Relaxed crystal structures

VO(PO4) (Cc), relaxed in r2SCAN:
{"group": "Cc", "cell": {"a": 7.241, "b": 6.946, "c": 7.253, "beta": 116.2}, "sites": [["V", "4a", 0, 0.2308, 0], ["P", "4a", 0.2084, 0.3753, 0.7094], ["O", "4a", 0.0482, 0.4936, 0.0433], ["O", "4a", 0.0989, 0.2445, 0.7983], ["O", "4a", 0.1932, 0.1548, 0.1932], ["O", "4a", 0.3059, 0.2461, 0.6056], ["O", "4a", 0.3739, 0.4956, 0.8789]]}

Pb2VO2(SeO3)2Cl (P21), relaxed in r2SCAN:
{"group": "P2_1", "cell": {"a": 8.404, "b": 5.297, "c": 10.774, "beta": 112.11}, "sites": [["Pb", "2a", 0.1771, 0, 0.1862], ["Pb", "2a", 0.2982, 0.4585, 0.5028], ["V", "2a", 0.3517, 0.4724, 0.94], ["Se", "2a", 0.1265, 0.963, 0.8052], ["Se", "2a", 0.4897, 0.4534, 0.2737], ["Cl", "2a", 0.1212, 0.9408, 0.4424], ["O", "2a", 0.0864, 0.4136, 0.2555], ["O", "2a", 0.1352, 0.2333, 0.8939], ["O", "2a", 0.1843, 0.7366, 0.934], ["O", "2a", 0.3268, 0.3848, 0.127], ["O", "2a", 0.3341, 0.5108, 0.7862], ["O", "2a", 0.4188, 0.709, 0.334], ["O", "2a", 0.4409, 0.2278, 0.3698], ["O", "2a", 0.4734, 0.1547, 0.969]]}

KSrVO4 (P212121), no spin, relaxed in r2SCAN:
{"group": "P2_12_12_1", "cell": {"a": 7.445, "b": 5.828, "c": 9.942}, "sites": [["K", "4a", 0.1574, 0.2665, 0.3276], ["Sr", "4a", 0.9995, 0.2708, 0.9487], ["V", "4a", 0.2247, 0.2343, 0.6661], ["O", "4a", 0.3201, 0.2434, 0.8232], ["O", "4a", 0.0023, 0.1816, 0.6867], ["O", "4a", 0.2657, 0.4863, 0.5814], ["O", "4a", 0.3071, 0.0061, 0.5776]]}

RbVO3 (Pbcm), relaxed in r2SCAN:
{"group": "Pbcm", "cell": {"a": 5.303, "b": 11.381, "c": 5.702}, "sites": [["Rb", "4d", 0.068, 0.1009, 0.25], ["V", "4d", 0.4666, 0.8346, 0.25], ["O", "4c", 0.4318, 0.25, 0], ["O", "4d", 0.1579, 0.8497, 0.25], ["O", "4d", 0.3975, 0.4633, 0.25]]}

Na2ZnV2O7 (P-421m), relaxed in r2SCAN:
{"group": "P-42_1m", "cell": {"a": 8.248, "c": 5.062}, "sites": [["Na", "4e", 0.1639, 0.6639, 0.4915], ["Zn", "2a", 0, 0, 0], ["V", "4e", 0.3548, 0.8548, 0.0776], ["O", "2c", 0, 0.5, 0.7975], ["O", "4e", 0.3526, 0.8526, 0.7527], ["O", "8f", 0.0954, 0.171, 0.7924]]}

TlV3O8 (P21/m), relaxed in r2SCAN:
{"group": "P2_1/m", "cell": {"a": 5.016, "b": 8.409, "c": 7.85, "beta": 98.09}, "sites": [["Tl", "2e", 0.0274, 0.25, 0.4418], ["V", "2e", 0.0746, 0.25, 0.9291], ["V", "4f", 0.4442, 0.5544, 0.1838], ["O", "2e", 0.4114, 0.25, 0.7454], ["O", "2e", 0.8896, 0.25, 0.0777], ["O", "4f", 0.1207, 0.6005, 0.2262], ["O", "4f", 0.3185, 0.0879, 0.9946], ["O", "4f", 0.4232, 0.5634, 0.6688]]}

Pb3V2O8 (C2), relaxed in r2SCAN:
{"group": "C2", "cell": {"a": 9.405, "b": 6.298, "c": 7.483, "beta": 116.19}, "sites": [["Pb", "2a", 0, 0, 0], ["Pb", "4c", 0.2244, 0.946, 0.6187], ["V", "4c", 0.0937, 0.5054, 0.7982], ["O", "4c", 0.026, 0.2868, 0.2933], ["O", "4c", 0.0381, 0.7097, 0.2335], ["O", "4c", 0.2045, 0.5603, 0.6733], ["O", "4c", 0.2249, 0.4579, 0.0392]]}

KSrVO4 (P212121), relaxed in r2SCAN:
{"group": "P2_12_12_1", "cell": {"a": 7.445, "b": 5.828, "c": 9.942}, "sites": [["K", "4a", 0.1573, 0.2665, 0.3276], ["Sr", "4a", 0.9995, 0.2708, 0.9487], ["V", "4a", 0.2248, 0.2343, 0.6661], ["O", "4a", 0.3201, 0.2434, 0.8232], ["O", "4a", 0.0023, 0.1817, 0.6867], ["O", "4a", 0.2657, 0.4863, 0.5813], ["O", "4a", 0.307, 0.0061, 0.5775]]}
